Relaxed surfaces of KTiW3N16Si8 (P-6m2)

Miller indices refer to the conventional cell with roughly a = 5.8 Å, c = 12.1 Å. A slab's termination, or an adsorbate's site, needn't be the most stable one. Unless it was free, the lattice is the bulk crystal's, which may come from another functional.

A (0001) slab (1 K, 16 N, 8 Si, 1 Ti and 3 W atoms), relaxed in r2SCAN with the first 12 atoms held:
29
Lattice="5.8032 0 0 -2.9016 5.0257 0 0 0 25.0877" pbc="T T F"
Si 2.902 1.675 10.833
Si 0 1.681 10.882
Si -1.446 4.185 10.882
Si 1.446 4.185 10.882
N 0 1.679 12.578
N 2.902 1.675 12.551
N -1.448 4.186 12.578
N 1.448 4.186 12.578
Ti 0 0 13.807
W -1.447 2.515 13.807
W 1.447 2.515 13.807
W 0 5.021 13.807
K 0 0 7.907
N 1.443 0.833 10.286
N 4.361 0.833 10.286
N 0 3.35 10.297
N 2.902 3.36 10.286
N 0 1.686 15.027
N 2.902 1.675 15.043
N -1.441 4.183 15.027
N 1.441 4.183 15.027
Si 0 1.676 16.761
Si 2.902 1.675 16.787
Si -1.451 4.188 16.761
Si 1.451 4.188 16.761
N 1.45 0.837 17.259
N 4.353 0.837 17.259
N 0 3.35 17.265
N 2.902 3.352 17.259
